Relaxed structures: AgPd2AuO4

In AgPd2AuO4, one O atom in 12 (3-fold site) was replaced by N or S. All runs used one cell of 24 atoms, in which the atoms and the lattice relaxed.

AgPd2AuO4 (P2/m), relaxed in r2SCAN+D3(BJ)-ATM:
{"group": "P2/m", "cell": {"a": 6.302, "b": 3.023, "c": 6.316, "beta": 119.47}, "sites": [["Ag", "1a", 0, 0, 0], ["Au", "1c", 0, 0, 0.5], ["O", "2m", 0.2592, 0, 0.853], ["O", "2n", 0.3971, 0.5, 0.257], ["Pd", "1e", 0.5, 0.5, 0], ["Pd", "1g", 0.5, 0, 0.5]]}

AgPd2AuO4 (started in P2/m), relaxed in HSE06:
{"group": "P-1", "cell": {"a": 3.022, "b": 6.28, "c": 6.35, "alpha": 119.0, "beta": 90.05, "gamma": 90.03}, "sites": [["Ag", "1a", 0, 0, 0], ["Au", "1c", 0, 0.5, 0], ["O", "2i", 0.0006, 0.5845, 0.7317], ["O", "2i", 0.4999, 0.1463, 0.403], ["Pd", "1b", 0, 0, 0.5], ["Pd", "1h", 0.5, 0.5, 0.5]]}

AgPd2AuO4 (started in P2/m), relaxed in LC-ωPBE+SOC:
{"group": "P-1", "cell": {"a": 3.005, "b": 6.227, "c": 6.322, "alpha": 119.09, "beta": 90.08, "gamma": 90.04}, "sites": [["Ag", "1a", 0, 0, 0], ["Au", "1c", 0, 0.5, 0], ["O", "2i", 0.0009, 0.5792, 0.7275], ["O", "2i", 0.4998, 0.1477, 0.4015], ["Pd", "1b", 0, 0, 0.5], ["Pd", "1h", 0.5, 0.5, 0.5]]}

N substituting for O (3-fold site) in AgPd2AuO4 (P2/m), 1 in 12, relaxed in r2SCAN:
24
Lattice="3.14 -3.0447 -5.4824 6.361 3.0355 0.0001 3.222 -3.0283 5.469" pbc="T T T"
O 7.777 0.006 -4.074
O 3.507 -1.509 -3.294
N 9.939 -1.516 -3.173
Pd 4.718 -3.052 -2.767
Pd 7.975 -1.518 -2.749
O 5.962 -1.516 -2.23
O 8.112 -3.038 -1.418
O 8.112 -0.001 -1.417
Au 3.181 -3.026 -0.002
Ag 6.333 -3.044 -0.039
Au 9.544 -3.04 -0.001
Au 3.194 0.004 -0.007
Ag 6.34 -0.021 -0.04
Ag 6.381 2.958 0.013
O 4.613 -3.027 1.409
O 4.634 0.002 1.407
O 6.73 -1.511 2.179
Pd 4.788 -4.548 2.727
Pd 7.962 -3.03 2.725
Pd 4.79 -1.512 2.736
Pd 7.939 0.033 2.715
O 9.192 -1.512 3.246
O 2.849 -1.507 3.311
O 4.965 -3.034 4.057

N substituting for O (3-fold site) in AgPd2AuO4 (P2/m), 1 in 12, relaxed in PBEsol (doubtful: it relaxed to a cell whose proportions differ from the given one's by over 8%):
24
Lattice="3.1131 -3.0366 -5.4204 6.3284 3.028 0.0123 3.2156 -3.02 5.4191" pbc="T T T"
O 7.75 0.004 -4.039
O 3.49 -1.507 -3.248
N 9.877 -1.515 -3.101
Pd 4.688 -3.047 -2.73
Pd 7.927 -1.516 -2.708
O 5.925 -1.517 -2.221
O 8.041 -3.031 -1.37
O 8.041 -0.003 -1.37
Au 3.163 -3.021 0.003
Ag 6.292 -3.006 -0.035
Au 9.492 -3.033 0.016
Au 3.179 0 -0.004
Ag 6.327 0.016 -0.005
Ag 6.367 2.956 0.043
O 4.613 -3.02 1.382
O 4.635 -0.002 1.381
O 6.705 -1.513 2.177
Pd 7.926 -3.024 2.709
Pd 4.767 -1.511 2.717
Pd 11.095 -1.509 2.718
Pd 7.902 0.027 2.704
O 9.142 -1.51 3.218
O 2.83 -1.508 3.279
O 4.925 -3.03 4.042

N substituting for O (3-fold site) in AgPd2AuO4 (P2/m), 1 in 12, relaxed in r2SCAN+D3(BJ)-ATM:
24
Lattice="3.1172 -3.0354 -5.4541 6.3461 3.0287 0.0166 3.2283 -3.0208 5.4586" pbc="T T T"
O 7.745 0.008 -4.041
O 3.492 -1.503 -3.281
N 9.908 -1.51 -3.152
Pd 4.7 -3.042 -2.748
Pd 7.946 -1.512 -2.718
O 5.939 -1.51 -2.19
O 8.088 -3.028 -1.389
O 8.09 0.002 -1.39
Au 3.174 -3.016 0.006
Ag 6.314 -3.04 -0.023
Au 9.52 -3.029 0.024
Au 3.186 0.005 0.002
Ag 6.329 -0.022 -0.017
Ag 6.37 2.944 0.033
O 4.603 -3.017 1.416
O 4.623 0.002 1.414
O 6.722 -1.506 2.181
Pd 4.783 -4.535 2.73
Pd 7.95 -3.021 2.738
Pd 4.785 -1.507 2.74
Pd 7.927 0.034 2.728
O 2.848 -1.502 3.317
O 9.174 -1.505 3.265
O 4.965 -3.025 4.057

N substituting for O (3-fold site) in AgPd2AuO4 (P2/m), 1 in 12, relaxed in HSE06:
24
Lattice="3.1651 -3.0374 -5.5843 6.3057 3.0186 -0.0554 3.1444 -3.0075 5.5039" pbc="T T T"
O 7.712 0.006 -4.148
O 3.485 -1.503 -3.351
N 9.882 -1.509 -3.292
Pd 4.714 -3.034 -2.869
Pd 7.922 -1.511 -2.862
O 5.937 -1.516 -2.293
O 8.093 -3.031 -1.577
O 8.084 -0.002 -1.567
Ag 6.289 -3.079 -0.098
Au 9.465 -3.023 -0.103
Ag 6.297 -0.064 -0.09
Au 3.151 -3.009 -0.04
Au 3.164 0.005 -0.043
Ag 6.324 2.93 -0.046
O 4.526 -3.006 1.428
O 4.552 0.009 1.424
O 6.637 -1.49 2.173
Pd 4.718 -4.519 2.708
Pd 7.865 -3.01 2.693
Pd 4.725 -1.498 2.717
Pd 7.85 0.042 2.695
O 9.101 -1.499 3.191
O 2.815 -1.486 3.289
O 4.911 -3.013 4.003

S substituting for O (3-fold site) in AgPd2AuO4 (P2/m), 1 in 12, relaxed in r2SCAN:
24
Lattice="3.197 -3.09 -5.5106 6.4611 3.065 0.0002 3.2667 -3.0453 5.4729" pbc="T T T"
O 7.804 0.021 -4.038
O 3.597 -1.514 -3.245
Pd 4.89 -3.013 -2.746
Pd 1.618 -1.548 -2.713
Pd 8.01 -1.538 -2.748
Pd 4.831 -0.009 -2.688
O 6.065 -1.481 -2.041
O 8.235 -3.089 -1.444
O 8.289 -0.022 -1.417
Ag 12.705 -2.927 -0.222
Ag 6.345 -0.12 -0.103
Au 3.292 -3.083 -0.024
Au 9.65 -3.054 0
Au 3.207 -0.006 0.014
Ag 6.542 -3.093 0.063
O 4.714 -3.067 1.421
O 4.61 -0.007 1.453
S 6.905 1.562 1.844
O 6.875 -1.553 2.183
Pd 4.889 -1.533 2.741
Pd 8.179 -0.06 2.651
O 2.929 -1.548 3.243
O 9.395 -1.573 3.323
O 5.059 -3.054 4.063

S substituting for O (3-fold site) in AgPd2AuO4 (P2/m), 1 in 12, relaxed in PBEsol (doubtful: it relaxed to a cell whose proportions differ from the given one's by over 8%):
24
Lattice="3.1709 -3.0753 -5.4364 6.4317 3.0551 0.0111 3.2633 -3.0402 5.418" pbc="T T T"
O 7.782 0.028 -3.995
O 3.58 -1.505 -3.191
Pd 4.859 -3.002 -2.696
Pd 1.606 -1.539 -2.675
Pd 7.967 -1.53 -2.699
Pd 4.802 -0.005 -2.642
O 6.03 -1.468 -1.999
O 8.172 -3.078 -1.389
O 8.226 -0.018 -1.361
Ag 12.649 -2.933 -0.185
Ag 6.33 -0.105 -0.077
Au 3.279 -3.074 -0.016
Au 9.604 -3.039 0.024
Au 3.19 -0.008 0.024
Ag 6.505 -3.095 0.068
O 4.722 -3.063 1.394
O 4.619 -0.015 1.422
S 6.876 1.558 1.826
O 6.854 -1.553 2.176
Pd 8.145 -0.059 2.629
Pd 4.873 -1.532 2.72
O 2.913 -1.547 3.206
O 9.352 -1.568 3.301
O 5.019 -3.044 4.051

S substituting for O (3-fold site) in AgPd2AuO4 (P2/m), 1 in 12, relaxed in r2SCAN+D3(BJ)-ATM:
24
Lattice="3.1746 -3.0832 -5.4855 6.4442 3.0569 0.0173 3.2716 -3.035 5.4622" pbc="T T T"
O 7.771 0.021 -4.005
O 3.58 -1.51 -3.233
Pd 4.87 -3.006 -2.727
Pd 1.606 -1.544 -2.698
Pd 7.983 -1.534 -2.72
Pd 4.812 -0.01 -2.666
O 6.043 -1.479 -2.014
O 8.212 -3.082 -1.42
O 8.264 -0.024 -1.389
Ag 12.667 -2.914 -0.19
Ag 6.329 -0.124 -0.084
Au 3.285 -3.074 -0.018
Au 9.624 -3.045 0.023
Au 3.198 -0.004 0.022
Ag 6.525 -3.088 0.077
O 4.705 -3.058 1.427
O 4.601 -0.005 1.458
S 6.896 1.56 1.845
O 6.864 -1.548 2.187
Pd 4.883 -1.527 2.743
Pd 8.164 -0.058 2.662
O 2.928 -1.541 3.243
O 9.375 -1.567 3.344
O 5.055 -3.044 4.065

S substituting for O (3-fold site) in AgPd2AuO4 (P2/m), 1 in 12, relaxed in HSE06:
24
Lattice="3.2382 -3.0777 -5.6421 6.401 3.0484 -0.0806 3.1695 -3.0322 5.5221" pbc="T T T"
O 7.745 0.009 -4.148
O 3.589 -1.514 -3.318
Pd 7.959 -1.534 -2.886
Pd 4.881 -3 -2.849
Pd 1.643 -1.543 -2.788
Pd 4.822 -0.012 -2.791
O 6.049 -1.482 -2.158
O 8.214 -3.08 -1.623
O 8.27 -0.022 -1.608
Ag 12.611 -2.99 -0.397
Ag 6.287 -0.07 -0.197
Au 3.26 -3.065 -0.062
Au 9.569 -3.047 -0.126
Ag 6.501 -3.067 0.002
Au 3.181 -0.007 -0.026
O 4.619 -3.05 1.438
O 4.5 -0.001 1.486
S 6.778 1.551 1.813
O 6.763 -1.545 2.159
Pd 8.069 -0.064 2.592
Pd 4.805 -1.526 2.726
O 9.295 -1.562 3.217
O 2.877 -1.543 3.237
O 5.013 -3.046 4.001

S substituting for O (3-fold site) in AgPd2AuO4 (P2/m), 1 in 12, relaxed in LC-ωPBE+SOC:
24
Lattice="3.2001 -3.0618 -5.6185 6.3391 3.0282 -0.0693 3.1454 -3.0071 5.5021" pbc="T T T"
O 7.642 0 -4.097
O 3.539 -1.513 -3.309
Pd 7.876 -1.53 -2.868
Pd 4.831 -2.984 -2.83
Pd 1.622 -1.538 -2.781
Pd 4.77 -0.018 -2.774
O 5.993 -1.484 -2.133
O 8.155 -3.063 -1.636
O 8.213 -0.029 -1.624
Ag 12.508 -2.951 -0.371
Ag 6.234 -0.057 -0.191
Au 3.229 -3.044 -0.063
Au 9.479 -3.033 -0.12
Ag 6.44 -3.017 0.009
Au 3.148 -0.008 -0.024
O 4.552 -3.026 1.46
O 4.431 0.003 1.51
S 6.702 1.54 1.815
O 6.684 -1.53 2.158
Pd 7.993 -0.065 2.603
Pd 4.758 -1.514 2.718
O 2.862 -1.532 3.235
O 9.219 -1.549 3.22
O 4.992 -3.027 3.958
